Relaxed structures from a DFT study of N on O's site in a stack of amorphous SiO2 between TiN(001) electrodes with 1.7 more O per nm²

They can include metastable forms and reference structures, such as a clean host or a free molecule. Learned potentials proposed many of the starting structures, and made any amorphous part.

A periodic cell (N66O91Si44Ti65), relaxed in r2SCAN:
266
Lattice="10.79 0 0 0 10.79 0 -0.142 -1.2255 29.3194" pbc="T T T"
N 3.229 2.694 0.047
N 4.896 5.165 0.032
N 2.389 6.886 0.031
Ti 4.424 7.312 0.049
N 3.998 9.332 0.04
N 1.544 0.209 0.11
Ti 3.624 0.564 0.09
N 5.738 1.03 0.114
Ti 7.824 1.385 0.126
N 9.921 1.861 0.099
Ti 9.573 3.959 0.09
N 0.77 4.349 0.059
N 9.028 6.033 0.148
N 6.579 7.703 0.108
N 10.681 8.519 0.134
N 8.242 10.177 0.055
Ti 1.189 2.282 0.198
Ti 2.814 4.762 0.157
Ti 8.64 8.122 0.211
Ti 10.282 10.605 0.221
N 3.658 0.62 2.14
N 5.333 3.119 2.116
N 9.451 3.944 2.149
N 2.827 4.781 2.139
Ti 4.932 5.185 2.129
N 6.974 5.598 2.12
N 4.47 7.258 2.136
Ti 4.037 9.333 2.149
N 6.132 9.754 2.143
Ti 1.593 0.155 2.206
Ti 5.726 1.042 2.16
N 7.799 1.468 2.154
Ti 9.867 1.897 2.206
N 1.177 2.284 2.162
Ti 3.302 2.696 2.156
Ti 0.715 4.393 2.192
Ti 9.035 5.989 2.195
N 0.331 6.436 2.154
Ti 2.409 6.903 2.167
Ti 6.52 7.656 2.183
N 8.631 8.095 2.19
Ti 10.756 8.482 2.219
N 1.988 8.923 2.155
Ti 8.195 10.189 2.199
N 10.287 10.584 2.197
Ti 7.376 3.536 2.271
Ti 3.665 0.629 4.223
N 1.584 0.204 4.298
N 5.718 1.034 4.273
Ti 7.794 1.43 4.298
N 9.88 1.87 4.322
Ti 1.176 2.281 4.292
N 3.237 2.697 4.265
Ti 5.286 3.121 4.318
N 7.391 3.538 4.285
Ti 9.48 3.953 4.261
N 0.749 4.365 4.298
Ti 2.823 4.778 4.255
N 4.894 5.193 4.262
Ti 6.952 5.619 4.255
N 9.044 6.016 4.303
Ti 0.337 6.438 4.295
N 2.398 6.859 4.283
Ti 4.47 7.263 4.276
N 6.546 7.685 4.291
Ti 8.627 8.096 4.316
N 10.714 8.494 4.3
N 4.061 9.343 4.283
Ti 6.147 9.745 4.292
N 8.209 10.16 4.3
Ti 10.28 10.566 4.302
Ti 1.987 8.924 4.363
N 10.288 -0.215 6.428
Ti 1.621 0.2 6.41
N 3.658 0.639 6.424
Ti 5.7 1.033 6.381
N 7.797 1.459 6.432
Ti 9.883 1.885 6.374
N 1.152 2.28 6.388
Ti 3.2 2.677 6.357
N 5.314 3.126 6.4
Ti 7.428 3.566 6.396
Ti 0.687 4.366 6.411
N 2.817 4.777 6.411
Ti 4.926 5.21 6.389
N 6.966 5.603 6.441
Ti 9.02 5.968 6.41
Ti 2.414 6.86 6.397
N 4.47 7.273 6.427
Ti 6.532 7.652 6.393
N 8.626 8.076 6.414
Ti 10.712 8.484 6.403
N 1.998 8.922 6.445
Ti 4.075 9.378 6.412
N 6.139 9.75 6.417
Ti 8.191 10.163 6.394
N 9.456 3.924 6.465
N 0.326 6.425 6.454
Ti 7.744 1.426 8.418
N 3.227 2.734 8.402
Ti 5.29 3.14 8.37
N 0.727 4.321 8.423
Ti 2.843 4.772 8.44
Ti 8.614 8.058 8.407
Ti 10.253 10.435 8.448
N 1.607 0.183 8.462
N 5.739 1.064 8.512
Ti 1.248 2.301 8.494
N 7.374 3.545 8.517
N 4.877 5.203 8.528
N 9.022 6.022 8.54
N 2.439 6.848 8.504
Ti 4.463 7.27 8.466
N 6.54 7.67 8.452
N 10.697 8.473 8.547
Ti 2.011 8.947 8.466
N 4.061 9.404 8.498
N 8.221 10.154 8.477
Ti 6.151 9.768 8.579
Ti 0.368 6.437 8.659
Ti 3.708 0.721 8.799
Ti 9.374 4.08 8.843
Ti 6.897 5.636 8.769
N 9.786 1.761 8.976
O 6.326 9.609 10.438
N 1.148 2.135 10.465
O 0.633 6.054 10.459
O 3.701 1.439 10.587
Si 10.437 1.476 10.585
O 6.817 5.834 10.626
O 10.458 -0.224 10.662
O 9.327 4.162 10.719
O 2.718 4.139 10.885
O 4.153 8.03 10.904
O 1.762 8.811 10.916
Si 2.595 2.46 11.222
Si 1.545 5.194 11.465
Si 5.432 8.924 11.531
Si 0.647 9.737 11.694
O 8.531 7.536 11.781
Si 2.814 7.877 11.834
O 9.763 2.004 11.968
Si 7.156 6.642 11.958
Si 9.886 3.64 12.147
O 2.42 6.366 12.179
O 0.578 4.295 12.401
O 6.091 7.758 12.416
O 4.915 10.079 12.536
O 1.38 0.043 12.57
O 10.686 8.711 12.646
O 2.566 2.283 12.865
Si 9.364 7.949 13.114
O 7.293 5.719 13.281
O 3.009 8.559 13.291
O 9.117 3.958 13.542
Si 2.037 0.996 13.695
O 9.733 6.547 13.846
Si 4.063 9.678 13.844
Si 8.622 5.373 14.13
O 8.575 8.93 14.143
O 3.269 0.186 14.38
O 0.912 1.256 14.83
O 5.035 9.039 14.949
O 8.338 5.425 15.724
Si 8.741 9.248 15.736
O 10.004 -0.516 15.958
Si 0.432 0.561 16.227
O 7.244 9.696 16.295
O 9.22 7.87 16.431
Si 5.669 9.186 16.424
Si 9.126 6.314 16.837
O 1.839 0.076 16.917
O 10.554 5.592 17.075
O 4.553 -0.675 17.204
O 10.541 1.658 17.185
O 5.703 7.729 17.16
Si 3.034 -0.542 17.836
O 2.405 8.77 18.116
O 8.417 6.327 18.284
O 1.898 6.088 18.357
Si 0.532 5.214 18.459
O 0.586 3.605 18.645
Si 10.553 2.199 18.7
Si 5.606 7.325 18.73
O 6.074 5.776 18.955
Si 2.537 7.434 19.003
O 3.3 0.359 19.176
O 9.005 2.28 19.224
O 4.1 7.245 19.278
O 6.317 8.589 19.507
O 0.554 1.149 19.647
O 6.914 0.527 19.734
O 10.464 5.708 19.756
Si 8.95 6.26 19.812
O 6.655 3.177 19.951
Si 7.696 1.919 20.135
Si 6.477 4.786 20.185
O 1.844 7.713 20.447
O 8.977 7.72 20.443
Si 6.38 9.926 20.454
O 7.946 5.303 20.655
Si 3.489 0.272 20.796
O 10.156 -0.835 20.918
O 2.474 5.173 20.945
O 4.863 -0.604 21.036
Si 0.519 0.3 21.026
O 2.022 -0.274 21.312
O 5.307 5.028 21.273
Si 9.028 8.936 21.483
Si 2.017 6.625 21.625
O 7.534 9.582 21.564
O 3.694 1.648 21.658
O 8.198 1.703 21.675
Si 3.836 5.174 21.894
O 0.025 1.291 22.206
O 0.713 6.653 22.526
O 3.437 6.666 22.49
Si 9.359 1.657 22.813
O 9.512 8.393 22.931
O 3.652 4 22.954
Si 3.69 2.401 23.103
O 9.143 5.823 23.176
O 9.51 3.158 23.387
Si 10.214 7.014 23.419
O 7.098 4.087 23.714
O 5.145 2.153 23.835
O 2.33 2.075 23.943
Si 8.677 4.452 23.888
O 9.038 0.563 23.997
Si 6.123 3.155 24.648
O -0.032 7.198 24.933
O 3.877 0.129 25.111
O 1.779 9.209 25.054
Si 1.44 2.179 25.294
O 9.065 4.716 25.428
Si 9.698 0.216 25.464
O 0.313 1.033 25.458
O 0.676 3.576 25.528
O 5.139 4.154 25.473
O 4.14 8.238 25.528
O 6.29 6.593 25.58
O 7.132 2.414 25.674
Si 3.22 9.532 25.681
Si 0.556 8.422 25.824
O 10.104 9.49 25.885
Si 10.216 4.157 26.4
Si 5.797 5.263 26.428
Si 5.292 7.575 26.426
O 2.495 1.966 26.523
O 8.619 0.619 26.626
Si 3.741 0.923 26.568
Si 7.962 2.085 27.023
O 3.236 -0.561 27.238
O 9.395 2.953 27.216
O 4.642 6.199 27.231
O 1.222 7.966 27.221
O 4.993 1.582 27.257
O 6.884 4.622 27.379
O -0.012 5.224 27.42
O 5.991 8.605 27.389
N 7.377 2.124 28.662
Ti 1.716 7.725 29.048
Ti 5.104 1.85 29.171
Ti 6.834 4.496 29.279
Ti 0.188 5.242 29.279
Ti 6.058 8.535 29.289

A periodic cell (N66O91Si44Ti65), relaxed in r2SCAN:
266
Lattice="10.79 0 0 0 10.79 0 -0.142 -1.2255 29.3194" pbc="T T T"
N 4.876 5.146 0.04
N 2.369 6.85 0.036
N 3.977 9.306 0.044
N 1.526 0.182 0.111
Ti 3.604 0.535 0.079
N 5.716 0.997 0.115
Ti 7.803 1.362 0.128
N 9.9 1.831 0.11
N 3.204 2.666 0.056
Ti 9.542 3.932 0.097
N 0.749 4.323 0.066
Ti 4.407 7.273 0.054
N 6.558 7.671 0.116
N 10.658 8.493 0.14
N 8.221 10.152 0.065
Ti 1.171 2.251 0.209
Ti 2.784 4.735 0.159
N 9.003 6.004 0.157
Ti 8.619 8.09 0.222
Ti 10.254 10.576 0.225
N 5.316 3.089 2.1
N 2.805 4.751 2.144
Ti 4.907 5.154 2.141
N 6.949 5.566 2.136
N 4.447 7.227 2.143
Ti 4.012 9.305 2.147
Ti 1.572 0.127 2.206
N 3.638 0.589 2.159
Ti 5.706 1.012 2.158
N 7.774 1.44 2.17
Ti 9.832 1.866 2.216
N 1.154 2.256 2.168
Ti 3.283 2.657 2.166
N 9.427 3.915 2.162
Ti 0.691 4.365 2.196
Ti 9.008 5.957 2.207
N 0.306 6.405 2.164
Ti 2.388 6.875 2.171
Ti 6.497 7.622 2.193
N 8.606 8.065 2.2
Ti 10.731 8.452 2.227
N 1.965 8.891 2.154
N 6.11 9.723 2.151
Ti 8.174 10.164 2.209
N 10.264 10.557 2.203
Ti 7.359 3.507 2.285
N 1.557 0.17 4.289
Ti 3.649 0.591 4.289
N 5.702 1.007 4.286
Ti 7.761 1.41 4.337
N 9.854 1.843 4.332
Ti 1.158 2.26 4.291
N 3.223 2.667 4.262
Ti 5.263 3.09 4.252
N 7.359 3.504 4.311
Ti 9.453 3.925 4.27
N 0.725 4.336 4.309
Ti 2.801 4.745 4.288
N 4.871 5.152 4.287
Ti 6.929 5.577 4.291
N 9.017 5.983 4.319
Ti 0.307 6.398 4.307
N 2.374 6.825 4.287
Ti 4.455 7.228 4.29
N 6.524 7.649 4.303
Ti 8.6 8.059 4.327
N 10.687 8.463 4.305
Ti 1.962 8.883 4.345
N 4.039 9.3 4.271
Ti 6.128 9.71 4.29
N 8.187 10.131 4.312
Ti 10.255 10.542 4.31
N 10.259 -0.237 6.433
Ti 1.541 0.167 6.378
N 3.637 0.592 6.383
Ti 5.715 1.056 6.407
Ti 9.854 1.869 6.381
N 1.144 2.259 6.393
Ti 3.223 2.696 6.354
N 5.293 3.087 6.415
Ti 0.678 4.337 6.424
N 2.792 4.75 6.417
Ti 4.904 5.128 6.435
Ti 8.994 5.917 6.431
Ti 2.394 6.805 6.404
N 4.456 7.211 6.432
Ti 6.514 7.606 6.406
N 8.602 8.045 6.429
Ti 10.688 8.455 6.402
N 1.974 8.882 6.432
Ti 4.067 9.293 6.386
N 6.124 9.723 6.419
Ti 8.18 10.152 6.413
N 7.786 1.438 6.463
Ti 7.345 3.513 6.473
N 9.426 3.892 6.485
N 6.94 5.559 6.482
N 0.296 6.393 6.456
N 1.582 0.135 8.42
Ti 3.658 0.552 8.361
N 3.214 2.67 8.386
Ti 8.596 8.04 8.418
Ti 10.268 -0.346 8.469
N 5.707 1.03 8.527
Ti 7.713 1.418 8.469
Ti 1.264 2.274 8.479
N 0.694 4.311 8.465
Ti 2.81 4.775 8.474
N 9.001 5.992 8.546
N 2.408 6.824 8.521
Ti 4.439 7.293 8.469
N 6.515 7.642 8.457
N 10.675 8.467 8.543
Ti 1.969 8.886 8.452
N 4.044 9.326 8.485
N 8.217 10.139 8.498
N 7.341 3.495 8.591
N 4.845 5.119 8.579
Ti 6.161 9.713 8.574
Ti 0.31 6.427 8.65
Ti 6.859 5.564 8.777
Ti 9.4 4.048 8.893
Ti 5.097 3.001 8.981
N 9.899 1.792 9.051
O 6.341 9.608 10.428
N 1.465 2.062 10.461
O 0.474 6.251 10.501
Si 10.67 1.524 10.623
O 6.826 5.88 10.635
O 10.552 -0.164 10.694
O 4.327 2.614 10.685
O 9.329 4.164 10.763
O 2.564 4.448 10.787
O 4.175 8.044 10.967
O 1.818 8.902 10.954
Si 2.782 2.818 11.214
Si 1.418 5.425 11.481
Si 5.461 8.95 11.546
Si 0.714 9.814 11.749
O 8.569 7.588 11.778
Si 2.838 7.981 11.902
O 10.013 2.066 12.01
Si 7.191 6.69 11.956
Si 9.925 3.691 12.191
O 2.305 6.525 12.273
O 0.575 4.423 12.425
O 6.143 7.815 12.448
O 4.946 10.16 12.491
O 1.461 0.131 12.605
O -0.061 8.791 12.686
O 2.669 2.44 12.826
Si 9.403 8.001 13.11
O 7.332 5.757 13.272
O 3.063 8.682 13.346
O 9.137 3.985 13.578
Si 2.127 1.153 13.664
O 9.771 6.589 13.831
Si 4.131 9.816 13.843
Si 8.652 5.424 14.133
O 8.6 8.968 14.143
O 3.378 0.36 14.346
O 1.008 1.395 14.816
O 5.13 9.19 14.929
O 8.359 5.514 15.722
Si 8.811 9.317 15.724
O 10.079 -0.438 15.887
Si 0.504 0.642 16.18
O 7.322 9.766 16.312
O 9.308 7.946 16.427
Si 5.741 9.265 16.42
Si 9.167 6.39 16.83
O 1.902 0.128 16.867
O 10.574 5.627 17.067
O 5.759 7.79 17.123
O 4.605 -0.627 17.212
O 10.596 1.709 17.16
Si 3.074 -0.493 17.816
O 2.43 8.825 18.099
O 1.917 6.134 18.339
O 8.446 6.415 18.271
Si 0.556 5.254 18.45
O 0.613 3.645 18.643
Si 10.583 2.236 18.68
Si 5.642 7.366 18.691
O 6.102 5.813 18.912
Si 2.566 7.48 18.977
O 3.318 0.412 19.156
O 9.028 2.311 19.186
O 4.132 7.285 19.224
O 6.347 8.623 19.488
O 0.567 1.173 19.625
O 6.938 0.559 19.71
O 10.483 5.75 19.742
Si 8.97 6.308 19.799
O 6.681 3.213 19.917
Si 7.722 1.954 20.103
Si 6.495 4.822 20.147
Si 6.402 -0.829 20.434
O 1.883 7.751 20.427
O 8.999 7.757 20.448
O 7.961 5.342 20.624
Si 3.507 0.307 20.774
O 10.175 -0.803 20.93
O 2.486 5.203 20.925
O 4.882 -0.568 21.008
Si 0.539 0.331 21.011
O 5.317 5.061 21.228
O 2.042 -0.246 21.288
Si 9.042 8.971 21.489
O 3.702 1.681 21.639
O 8.228 1.739 21.642
Si 2.034 6.657 21.604
O 7.549 9.62 21.553
Si 3.853 5.201 21.868
O 0.053 1.333 22.186
O 0.721 6.69 22.494
O 3.453 6.691 22.47
Si 9.38 1.679 22.79
O 3.681 4.026 22.929
O 9.514 8.409 22.935
Si 3.702 2.427 23.087
O 9.158 5.829 23.166
O 9.519 3.171 23.386
Si 10.224 7.026 23.403
O 7.104 4.094 23.707
O 5.154 2.158 23.812
O 2.347 2.108 23.936
Si 8.683 4.463 23.884
O 9.054 0.567 23.956
Si 6.129 3.155 24.635
O -0.017 7.188 24.918
O 3.878 0.127 25.111
O 1.789 9.194 25.051
Si 1.446 2.184 25.282
Si 9.709 0.213 25.427
O 0.326 1.028 25.419
O 9.062 4.719 25.428
O 0.67 3.572 25.532
O 5.136 4.142 25.462
O 4.15 8.233 25.525
O 6.29 6.576 25.588
O 7.13 2.404 25.66
Si 3.228 9.525 25.678
Si 0.559 8.414 25.815
O 10.11 9.486 25.848
Si 10.206 4.147 26.401
Si 5.786 5.246 26.428
Si 5.289 7.558 26.431
O 2.49 1.96 26.519
O 8.631 0.611 26.589
Si 3.736 0.918 26.57
Si 7.959 2.063 27.008
O 3.232 -0.571 27.236
O 9.384 2.942 27.213
O 4.629 6.181 27.229
O 1.202 7.955 27.222
O 4.981 1.572 27.271
O 6.864 4.596 27.384
O -0.029 5.21 27.43
O 5.985 8.581 27.402
N 7.371 2.085 28.646
Ti 1.692 7.706 29.053
Ti 5.084 1.824 29.193
Ti 6.815 4.473 29.279
Ti 0.168 5.211 29.287
Ti 6.035 8.512 29.304

A periodic cell (N66O91Si44Ti65), relaxed in r2SCAN:
266
Lattice="10.79 0 0 0 10.79 0 -0.142 -1.2255 29.3194" pbc="T T T"
Ti 3.628 0.611 0.042
N 9.935 1.921 0.04
N 3.235 2.746 0.018
N 0.785 4.405 0.013
Ti 4.438 7.354 0.007
N 4.009 9.388 -0.001
N 1.56 0.269 0.067
N 5.741 1.079 0.058
Ti 7.842 1.432 0.065
Ti 9.591 4.007 0.063
Ti 2.813 4.825 0.107
N 9.034 6.092 0.097
N 6.591 7.756 0.054
N 10.686 8.575 0.081
Ti 1.205 2.341 0.159
Ti 8.647 8.182 0.151
Ti 10.294 10.665 0.164
N 5.348 3.179 2.049
N 3.67 0.68 2.118
Ti 5.739 1.106 2.108
N 7.811 1.53 2.102
Ti 9.876 1.954 2.142
N 1.189 2.349 2.129
Ti 3.31 2.746 2.123
N 9.467 4.006 2.107
Ti 0.736 4.459 2.144
N 2.841 4.843 2.092
Ti 4.938 5.242 2.088
N 6.984 5.657 2.067
Ti 9.046 6.059 2.139
N 0.342 6.496 2.097
Ti 2.419 6.965 2.113
N 4.484 7.32 2.087
Ti 6.534 7.719 2.13
N 8.641 8.159 2.132
N 2 8.984 2.096
Ti 4.049 9.398 2.095
N 6.144 9.814 2.088
Ti 8.208 10.25 2.136
N 10.302 10.649 2.132
Ti 1.611 0.223 2.159
Ti 7.39 3.596 2.212
Ti 10.763 8.546 2.165
Ti 10.3 -0.135 4.202
N 1.588 0.271 4.244
N 5.744 1.107 4.229
N 3.256 2.768 4.249
Ti 5.309 3.186 4.214
N 7.4 3.606 4.229
Ti 9.495 4.01 4.2
N 0.764 4.431 4.247
Ti 2.841 4.846 4.24
N 4.916 5.255 4.216
Ti 6.972 5.687 4.208
N 9.057 6.083 4.247
Ti 0.348 6.494 4.225
N 2.412 6.928 4.216
Ti 4.49 7.335 4.223
N 6.565 7.756 4.235
N 10.725 8.573 4.243
N 4.077 9.405 4.217
Ti 6.16 9.818 4.22
N 8.229 10.233 4.243
Ti 3.676 0.689 4.253
Ti 7.821 1.501 4.25
N 9.898 1.936 4.252
Ti 1.183 2.359 4.254
Ti 8.637 8.171 4.269
Ti 2.001 8.986 4.299
Ti 1.561 0.28 6.341
Ti 5.746 1.137 6.341
Ti 7.415 3.639 6.332
N 2.837 4.866 6.316
Ti 4.962 5.257 6.349
Ti 2.411 6.926 6.318
Ti 6.58 7.736 6.336
Ti 10.709 8.568 6.334
Ti 4.112 9.432 6.333
Ti 8.242 10.238 6.347
N 10.3 -0.135 6.385
N 3.667 0.708 6.353
N 7.823 1.535 6.357
Ti 9.899 1.944 6.366
N 1.18 2.359 6.388
Ti 3.266 2.793 6.358
N 5.344 3.199 6.408
N 9.467 4.006 6.394
Ti 0.715 4.428 6.366
N 6.993 5.683 6.39
Ti 9.041 6.063 6.353
N 0.334 6.502 6.378
N 4.501 7.345 6.351
N 8.646 8.158 6.35
N 2.009 8.998 6.371
N 6.169 9.833 6.365
Ti 3.681 0.617 8.33
Ti 7.867 1.496 8.35
Ti 2.849 5.014 8.313
Ti 8.646 8.183 8.343
N 1.593 0.256 8.417
N 5.758 1.117 8.433
N 3.251 2.842 8.436
N 0.733 4.415 8.401
N 4.929 5.308 8.443
N 2.44 6.96 8.437
Ti 4.513 7.418 8.37
N 6.576 7.768 8.413
N 10.71 8.559 8.433
Ti 1.988 8.974 8.377
N 4.085 9.446 8.44
N 8.255 10.245 8.44
N 9.896 1.919 8.513
Ti 1.101 2.284 8.458
N 7.394 3.615 8.482
N 9.052 6.1 8.456
Ti 10.311 -0.178 8.622
Ti 5.462 3.188 8.607
Ti 0.3 6.505 8.559
Ti 6.188 9.86 8.554
Ti 9.449 4.039 8.707
Ti 6.957 5.75 8.738
Si 3.27 3.085 10.183
O 2.726 4.664 10.408
O 0.502 6.341 10.416
O 6.297 9.769 10.438
O 4.845 3.033 10.453
O 10.42 -0.381 10.563
N 2.019 2.074 10.578
O 9.376 4.028 10.603
O 6.967 5.995 10.601
O 4.198 8.166 10.944
O 1.791 8.885 10.937
Si 1.536 5.466 11.246
Si 5.481 9.036 11.561
Si 0.558 9.718 11.618
Si 2.85 7.985 11.83
O 8.64 7.658 11.908
Si 1.255 1.868 11.997
Si 10.055 3.689 12
Si 7.263 6.754 11.97
O 10.459 2.113 12.087
O 2.418 6.484 12.132
O 0.75 4.393 12.152
O 6.181 7.865 12.411
O 1.337 0.165 12.503
O 4.948 10.13 12.653
O -0.011 8.812 12.813
O 7.381 5.789 13.276
Si 9.462 8.005 13.262
O 3.004 8.601 13.32
O 2.037 2.196 13.423
O 9.253 4.015 13.363
O 9.816 6.566 13.938
Si 4.1 9.623 13.928
Si 1.866 0.721 14.056
Si 8.715 5.352 14.074
O 8.682 8.926 14.361
O 3.222 0.05 14.56
O 0.6 0.574 14.999
O 5.03 8.926 15.023
O 8.439 5.152 15.66
Si 8.647 9.03 15.988
Si 5.585 9.036 16.535
O 7.153 9.527 16.466
O 9.877 9.944 16.544
Si 0.282 0.248 16.557
O 8.971 7.575 16.573
Si 9.102 6.006 16.87
O 1.773 -0.039 17.148
O 10.613 5.476 17.109
O 10.473 1.529 17.313
O 5.551 7.574 17.255
O 4.482 10.002 17.274
Si 3.008 -0.678 17.986
O 2.394 8.626 18.222
O 8.408 5.826 18.313
O 1.917 5.959 18.443
Si 0.543 5.103 18.522
O 0.57 3.496 18.712
Si 10.526 2.107 18.82
Si 5.536 7.232 18.845
O 6.065 5.72 19.099
Si 2.508 7.303 19.127
O 3.314 0.221 19.304
O 8.988 2.195 19.36
O 4.062 7.14 19.465
O 6.245 8.545 19.523
O 6.855 0.454 19.788
O 0.569 1.084 19.755
O 10.481 5.61 19.821
Si 8.93 6.06 19.833
O 6.613 3.089 20.019
Si 7.645 1.83 20.222
Si 6.467 4.691 20.298
O 8.885 7.592 20.306
O 1.776 7.599 20.545
Si 6.348 9.847 20.51
O 7.952 5.164 20.767
O 10.162 9.801 20.808
Si 3.474 0.155 20.924
O 2.485 5.086 21.014
Si 0.489 0.157 21.083
O 4.859 -0.704 21.17
O 1.996 -0.393 21.412
O 5.311 4.926 21.395
Si 9.025 8.789 21.378
O 7.553 9.466 21.544
O 3.668 1.553 21.74
Si 2.009 6.516 21.719
O 8.11 1.586 21.767
Si 3.832 5.089 21.983
O -0.077 1.072 22.286
O 0.733 6.485 22.65
O 3.434 6.583 22.568
O 9.542 8.274 22.819
Si 9.287 1.542 22.889
O 3.6 3.919 23.032
Si 3.646 2.321 23.175
O 9.125 5.75 23.168
O 9.495 3.069 23.386
Si 10.197 6.931 23.44
O 7.082 4.015 23.683
O 5.11 2.105 23.897
Si 8.661 4.374 23.87
O 2.253 2.001 23.961
O 8.945 0.505 24.109
Si 6.1 3.135 24.66
O -0.112 7.219 24.956
O 1.719 9.23 25.042
O 3.833 0.132 25.086
Si 1.383 2.15 25.32
O 5.136 4.177 25.447
O 9.038 4.677 25.404
O 0.235 1.032 25.528
O 0.654 3.569 25.52
O 6.269 6.628 25.522
O 4.097 8.249 25.49
Si 9.631 0.197 25.569
O 7.122 2.418 25.686
Si 3.172 9.538 25.663
Si 0.525 8.423 25.844
O 10.067 9.481 25.997
Si 10.198 4.164 26.387
Si 5.796 5.301 26.385
Si 5.273 7.609 26.378
Si 3.728 0.931 26.548
O 2.46 1.952 26.529
O 8.545 0.617 26.722
Si 7.929 2.125 27.052
O 3.23 -0.553 27.217
O 4.976 1.611 27.219
O 9.383 2.96 27.207
O 4.641 6.231 27.191
O 1.26 7.966 27.199
O 6.892 4.665 27.329
O 5.976 8.646 27.329
O -0.03 5.259 27.373
N 7.35 2.209 28.683
Ti 1.742 7.77 29.04
Ti 5.098 1.9 29.152
Ti 6.85 4.557 29.233
Ti 0.193 5.299 29.239
Ti 6.062 8.598 29.239
N 4.759 4.001 29.306
N 2.259 5.706 29.298
N 8.109 9.005 29.312
